Relaxed structures from a DFT study of these cases:
- the reaction Hf* + F* + Hhfac(g) → Hf(hfac)* + HF(g) at a top Hf atom (originally bonded to 6 F) on amorphous HfF4
- the reaction Hf(hfac)* + 3 F* → Hf vacancy + HfF3(hfac)(g) at a top Hf atom (originally bonded to 6 F) on amorphous HfF4
- the reaction Hf* + 4 F* → Hf vacancy + HfF4(g) at a top Hf atom (originally bonded to 6 F) on amorphous HfF4
- the reaction Hf* + 4 F* + Hhfac(g) → Hf vacancy + HfF3(hfac)(g) + HF(g) at a top Hf atom (originally bonded to 6 F) on amorphous HfF4
- a top Hf atom (originally bonded to 6 F) carrying 1 hfac (the surface has 1 F fewer) on amorphous HfF4

They can include metastable forms and reference structures, such as a clean host or a free molecule. Learned potentials proposed many of the starting structures, and made any amorphous part.

A slab (C5F89HHf21O2), relaxed in r2SCAN+rVV10 with the first 41 atoms held:
118
Lattice="11.8 0 0 0 11.8 0 0 0 30" pbc="T T F"
F 5.717 9.584 6
F 1.492 7.548 6.907
F 9.397 2.659 7.144
F 1.214 11.111 7.293
F 5.964 4.958 7.647
F 2.848 3.16 7.697
F 9.274 11.02 7.718
F 5.382 11.571 7.737
F 3.58 6.214 7.822
F 3.494 8.928 7.803
Hf 5.394 9.531 7.841
F 5.854 7.575 8.051
F 11.416 1.073 8.326
F 5.754 2.096 8.572
F 0.294 3.442 8.555
F 7.288 9.639 8.612
F 8.407 6.707 8.658
Hf 2.073 7.484 8.687
Hf 10.201 2.698 8.822
F 10.072 4.825 8.817
F 11.653 7.276 8.796
F 3.118 0.094 8.944
F 1.584 5.478 9.087
Hf 5.205 5.897 9.073
Hf 1.021 11.507 9.11
F 1.482 9.423 9.271
Hf 2.189 3.504 9.42
Hf 8.826 10.73 9.517
Hf 5.036 0.693 9.615
F 9.318 0.978 9.594
F 9.474 8.8 9.646
Hf 9.971 6.732 9.745
F 4.931 10.3 9.732
F 11.016 10.793 9.744
F 8.427 3.249 9.844
F 3.878 7.447 9.807
F 1.375 1.622 9.867
F 7.02 11.754 9.894
F 3.743 4.77 10.005
F 3.712 2.307 10.123
F 6.196 4.356 10.172
F 6.222 6.866 10.575
F 10.863 2.763 10.869
F 1.629 7.333 10.858
F 10.924 5.332 10.987
F 1.727 11.214 11.121
F 6.025 1.937 11.165
F 1.299 3.8 11.301
F 11.057 7.765 11.25
F 8.701 6.644 11.353
F 7.431 8.936 11.421
F 4.169 0.212 11.485
Hf 7.341 3.419 11.55
F 9.029 11.059 11.595
F 8.399 1.666 12.034
F 11.294 0.404 12.118
F 9.145 4.094 12.179
F 6.875 5.204 12.418
Hf 7.042 7.336 12.432
Hf 11.342 3.981 12.473
F 2.273 9.209 12.469
Hf 0.772 7.75 12.649
F 0.658 5.703 12.82
F 11.541 9.552 12.831
F 4.634 10.013 12.85
Hf 2.891 11.11 12.784
F 2.365 1.311 13.039
F 5.14 7.006 12.983
Hf 9.68 0.496 13.122
F 4.013 4.435 13.362
F 10.5 2.393 13.459
F 6.782 2.99 13.509
F 2.557 6.95 13.496
F 1.097 3.364 13.746
F 10.799 7.302 13.668
F 4.625 1.535 13.756
F 6.787 8.848 13.847
F 6.524 11.586 13.869
F 8.303 6.802 13.963
F 9.463 10.451 14.031
F 10.461 4.908 14.081
F 1.303 11.009 14.08
Hf 3.048 2.836 14.342
F 8.358 1.212 14.624
F 0.943 8.504 14.66
F 10.956 0.27 14.774
Hf 4 6.231 14.759
F 3.653 11.028 14.752
Hf 11.399 10.048 14.915
Hf 5.503 10.083 14.856
Hf 6.357 1.675 15.02
F 4.409 8.388 14.965
F 5.802 5.751 15.192
F 2.755 4.615 15.344
Hf 9.908 6.467 15.373
F 4.828 3.003 15.528
F 10.146 8.586 15.645
F 2.424 1.839 15.802
F 5.573 0.131 16.051
F 11.579 6.439 16.239
O 9.589 4.614 16.357
F 6.503 9.569 16.366
F 7.119 2.479 16.549
F 3.423 6.701 16.486
F 0.186 10.375 16.664
O 8.445 6.938 16.781
F 9.803 2.058 17.033
C 9.069 4.28 17.457
C 7.924 6.351 17.786
F 5.789 7.326 17.835
C 9.558 2.93 18.005
C 8.205 5.065 18.212
C 6.906 7.201 18.555
F 10.711 3.164 18.657
F 7.404 8.411 18.802
F 8.697 2.394 18.871
H 7.75 4.673 19.106
F 6.583 6.633 19.724

A slab (C5F89HHf21O2), relaxed in r2SCAN+rVV10 with the first 41 atoms held:
118
Lattice="11.8 0 0 0 11.8 0 0 0 30" pbc="T T F"
F 5.717 9.584 6
F 1.492 7.548 6.907
F 9.397 2.659 7.144
F 1.214 11.111 7.293
F 5.964 4.958 7.647
F 2.848 3.16 7.697
F 9.274 11.02 7.718
F 5.382 11.571 7.737
F 3.58 6.214 7.822
F 3.494 8.928 7.803
Hf 5.394 9.531 7.841
F 5.854 7.575 8.051
F 11.416 1.073 8.326
F 5.754 2.096 8.572
F 0.294 3.442 8.555
F 7.288 9.639 8.612
F 8.407 6.707 8.658
Hf 2.073 7.484 8.687
Hf 10.201 2.698 8.822
F 10.072 4.825 8.817
F 11.653 7.276 8.796
F 3.118 0.094 8.944
F 1.584 5.478 9.087
Hf 5.205 5.897 9.073
Hf 1.021 11.507 9.11
F 1.482 9.423 9.271
Hf 2.189 3.504 9.42
Hf 8.826 10.73 9.517
Hf 5.036 0.693 9.615
F 9.318 0.978 9.594
F 9.474 8.8 9.646
Hf 9.971 6.732 9.745
F 4.931 10.3 9.732
F 11.016 10.793 9.744
F 8.427 3.249 9.844
F 3.878 7.447 9.807
F 1.375 1.622 9.867
F 7.02 11.754 9.894
F 3.743 4.77 10.005
F 3.712 2.307 10.123
F 6.196 4.356 10.172
F 6.265 6.848 10.549
F 10.862 2.76 10.869
F 1.644 7.348 10.861
F 10.915 5.32 10.98
F 1.724 11.218 11.126
F 6.019 1.927 11.168
F 1.307 3.784 11.305
F 8.68 6.64 11.341
F 11.062 7.75 11.269
F 4.16 0.228 11.482
Hf 7.343 3.403 11.536
F 7.407 8.896 11.549
F 9.026 11.052 11.594
F 8.398 1.652 12.025
F 11.292 0.399 12.116
F 9.141 4.084 12.194
F 6.865 5.175 12.388
Hf 11.341 3.988 12.468
Hf 6.986 7.275 12.503
F 2.296 9.224 12.486
Hf 0.794 7.766 12.649
F 4.96 7.154 12.686
F 0.676 5.706 12.772
F 11.552 9.558 12.829
Hf 2.885 11.141 12.786
F 4.632 10.068 12.871
F 2.385 1.361 13.029
Hf 9.68 0.496 13.119
F 4.171 4.458 13.295
F 10.506 2.392 13.454
F 6.785 2.969 13.501
F 2.527 6.944 13.561
F 1.104 3.376 13.747
F 10.9 7.304 13.722
F 4.62 1.515 13.795
F 8.453 6.887 13.911
F 6.699 8.791 13.946
F 6.535 11.545 13.94
F 9.471 10.454 14.029
F 10.491 4.918 14.087
F 1.279 11.074 14.052
Hf 3.071 2.897 14.308
F 6.134 6.188 14.534
Hf 4.159 6.254 14.545
F 8.353 1.222 14.624
F 0.988 8.571 14.672
F 10.938 0.289 14.784
F 3.599 11.018 14.782
F 4.275 8.378 14.906
Hf 5.436 10.074 14.893
Hf 11.411 10.07 14.914
Hf 6.362 1.67 15.03
F 2.768 4.738 15.167
Hf 9.932 6.48 15.381
F 4.877 3.113 15.454
F 10.181 8.603 15.655
F 2.491 1.947 15.806
F 5.54 0.149 16.07
O 9.542 4.624 16.335
F 11.583 6.429 16.29
F 4.244 6.32 16.423
F 6.247 9.495 16.488
F 7.095 2.471 16.574
F 0.2 10.418 16.66
O 8.517 6.993 16.831
F 9.783 2.085 17.017
C 9.112 4.32 17.483
C 8.106 6.449 17.907
C 9.575 2.949 18.003
C 8.375 5.154 18.317
F 5.994 7.395 18.318
F 10.745 3.147 18.639
C 7.238 7.357 18.792
F 7.735 8.591 18.819
F 8.715 2.425 18.878
H 8.015 4.796 19.267
F 7.193 6.894 20.05

A slab (C5F89HHf21O2), relaxed in r2SCAN+rVV10 with the first 41 atoms held:
118
Lattice="11.8 0 0 0 11.8 0 0 0 30" pbc="T T F"
F 5.717 9.584 6
F 1.492 7.548 6.907
F 9.397 2.659 7.144
F 1.214 11.111 7.293
F 5.964 4.958 7.647
F 2.848 3.16 7.697
F 9.274 11.02 7.718
F 5.382 11.571 7.737
F 3.58 6.214 7.822
F 3.494 8.928 7.803
Hf 5.394 9.531 7.841
F 5.854 7.575 8.051
F 11.416 1.073 8.326
F 5.754 2.096 8.572
F 0.294 3.442 8.555
F 7.288 9.639 8.612
F 8.407 6.707 8.658
Hf 2.073 7.484 8.687
Hf 10.201 2.698 8.822
F 10.072 4.825 8.817
F 11.653 7.276 8.796
F 3.118 0.094 8.944
F 1.584 5.478 9.087
Hf 5.205 5.897 9.073
Hf 1.021 11.507 9.11
F 1.482 9.423 9.271
Hf 2.189 3.504 9.42
Hf 8.826 10.73 9.517
Hf 5.036 0.693 9.615
F 9.318 0.978 9.594
F 9.474 8.8 9.646
Hf 9.971 6.732 9.745
F 4.931 10.3 9.732
F 11.016 10.793 9.744
F 8.427 3.249 9.844
F 3.878 7.447 9.807
F 1.375 1.622 9.867
F 7.02 11.754 9.894
F 3.743 4.77 10.005
F 3.712 2.307 10.123
F 6.196 4.356 10.172
F 6.272 6.87 10.508
F 10.858 2.753 10.876
F 1.662 7.36 10.865
F 10.895 5.31 11.001
F 1.709 11.218 11.128
F 6.042 1.951 11.171
F 1.315 3.739 11.304
F 8.666 6.685 11.323
F 11.077 7.735 11.262
F 7.352 8.967 11.445
F 4.132 0.249 11.485
Hf 7.362 3.432 11.556
F 9.02 11.068 11.595
F 8.426 1.683 12.03
F 11.304 0.338 12.149
F 9.174 4.106 12.271
F 6.899 5.232 12.364
Hf 6.93 7.359 12.433
Hf 11.381 3.973 12.476
F 2.261 9.228 12.512
F 4.896 7.207 12.608
F 0.753 5.675 12.702
Hf 0.797 7.737 12.653
Hf 2.85 11.157 12.796
F 11.482 9.486 12.857
F 4.598 10.112 12.877
Hf 9.678 0.5 13.123
F 2.394 1.353 13.114
F 4.237 4.505 13.323
F 10.584 2.356 13.444
F 6.802 2.999 13.508
F 2.521 6.953 13.621
F 1.188 3.401 13.749
F 10.929 7.126 13.694
F 4.646 1.569 13.824
F 8.475 7.233 13.787
F 6.641 8.917 13.841
F 9.426 10.465 14.032
F 6.554 11.606 13.955
F 1.236 11.027 14.067
F 10.718 4.783 14.246
Hf 3.129 2.937 14.352
F 6.202 6.396 14.401
Hf 4.216 6.309 14.525
F 8.398 1.276 14.628
F 0.924 8.522 14.686
F 10.915 0.261 14.82
F 3.566 11.052 14.789
F 4.267 8.419 14.911
Hf 11.355 10.04 14.906
Hf 5.423 10.137 14.888
Hf 6.411 1.713 15.071
F 2.836 4.792 15.198
Hf 9.703 6.369 15.191
F 8.431 4.962 15.285
F 4.951 3.16 15.493
F 10.134 8.525 15.537
F 2.541 2.027 15.871
F 5.516 0.171 16.058
F 4.47 6.301 16.388
F 6.28 9.499 16.442
O 11.332 6.188 16.475
F 7.129 2.294 16.699
F 0.086 10.264 16.702
O 8.797 6.913 17.013
F 1.951 7.417 17.105
C 11.572 6.734 17.602
F 1.703 5.436 17.958
C 1.254 6.689 17.99
C 9.293 7.363 18.08
C 10.644 7.33 18.435
F 8.301 9.357 18.785
F 7.068 7.573 18.859
C 8.293 8.038 19.033
F 1.469 7.191 19.208
H 10.959 7.748 19.378
F 8.651 7.856 20.312

A slab (C5F89HHf21O2), relaxed in r2SCAN+rVV10 with the first 41 atoms held:
118
Lattice="11.8 0 0 0 11.8 0 0 0 30" pbc="T T F"
F 5.717 9.584 6
F 1.492 7.548 6.907
F 9.397 2.659 7.144
F 1.214 11.111 7.293
F 5.964 4.958 7.647
F 2.848 3.16 7.697
F 9.274 11.02 7.718
F 5.382 11.571 7.737
F 3.58 6.214 7.822
F 3.494 8.928 7.803
Hf 5.394 9.531 7.841
F 5.854 7.575 8.051
F 11.416 1.073 8.326
F 5.754 2.096 8.572
F 0.294 3.442 8.555
F 7.288 9.639 8.612
F 8.407 6.707 8.658
Hf 2.073 7.484 8.687
Hf 10.201 2.698 8.822
F 10.072 4.825 8.817
F 11.653 7.276 8.796
F 3.118 0.094 8.944
F 1.584 5.478 9.087
Hf 5.205 5.897 9.073
Hf 1.021 11.507 9.11
F 1.482 9.423 9.271
Hf 2.189 3.504 9.42
Hf 8.826 10.73 9.517
Hf 5.036 0.693 9.615
F 9.318 0.978 9.594
F 9.474 8.8 9.646
Hf 9.971 6.732 9.745
F 4.931 10.3 9.732
F 11.016 10.793 9.744
F 8.427 3.249 9.844
F 3.878 7.447 9.807
F 1.375 1.622 9.867
F 7.02 11.754 9.894
F 3.743 4.77 10.005
F 3.712 2.307 10.123
F 6.196 4.356 10.172
F 6.262 6.857 10.537
F 10.852 2.77 10.877
F 1.645 7.354 10.865
F 10.9 5.315 10.984
F 1.735 11.22 11.13
F 6.017 1.923 11.166
F 1.295 3.784 11.309
F 8.656 6.627 11.302
F 11.054 7.728 11.306
F 4.165 0.235 11.483
Hf 7.342 3.397 11.535
F 7.405 8.909 11.549
F 9.031 11.054 11.59
F 8.405 1.653 12.018
F 11.298 0.412 12.105
F 9.136 4.084 12.22
F 6.862 5.166 12.362
Hf 11.328 4.003 12.481
Hf 6.98 7.275 12.487
F 2.321 9.231 12.487
F 4.931 7.168 12.644
Hf 0.818 7.778 12.66
F 0.665 5.714 12.769
F 11.568 9.561 12.825
Hf 2.896 11.155 12.795
F 4.643 10.082 12.886
F 2.378 1.39 13.023
Hf 9.687 0.499 13.11
F 4.183 4.45 13.29
F 10.517 2.397 13.465
F 6.755 2.945 13.496
F 2.522 6.928 13.603
F 4.582 1.451 13.832
F 1.104 3.407 13.768
F 8.54 6.9 13.788
F 10.983 7.324 13.815
F 6.699 8.792 13.948
F 9.489 10.458 14.013
F 1.27 11.121 14.026
F 6.554 11.516 13.978
F 10.481 4.927 14.137
Hf 3.074 2.9 14.314
F 6.213 6.255 14.401
Hf 4.223 6.245 14.509
F 8.357 1.229 14.6
F 1.045 8.637 14.669
F 10.941 0.297 14.782
F 3.563 10.942 14.803
F 4.282 8.324 14.933
Hf 5.428 10.047 14.919
Hf 11.428 10.087 14.91
Hf 6.362 1.633 15.037
F 2.781 4.764 15.175
F 4.879 3.092 15.441
Hf 9.846 6.547 15.394
F 10.172 8.65 15.675
F 2.439 2.008 15.83
F 5.496 0.117 16.065
F 4.551 6.122 16.354
F 8.338 6.932 16.449
O 11.632 6.697 16.462
F 6.189 9.461 16.531
F 7.073 2.326 16.625
O 9.827 4.772 16.561
F 9.931 2.021 16.74
F 0.225 10.437 16.655
F 2.297 7.426 16.965
C 10.677 4.181 17.282
C 0.478 5.96 17.27
C 0.115 4.689 17.673
C 10.235 2.798 17.784
C 1.706 6.647 17.875
H 0.756 4.119 18.326
F 2.585 5.771 18.35
F 11.2 2.198 18.486
F 9.16 2.921 18.56
F 1.297 7.43 18.884
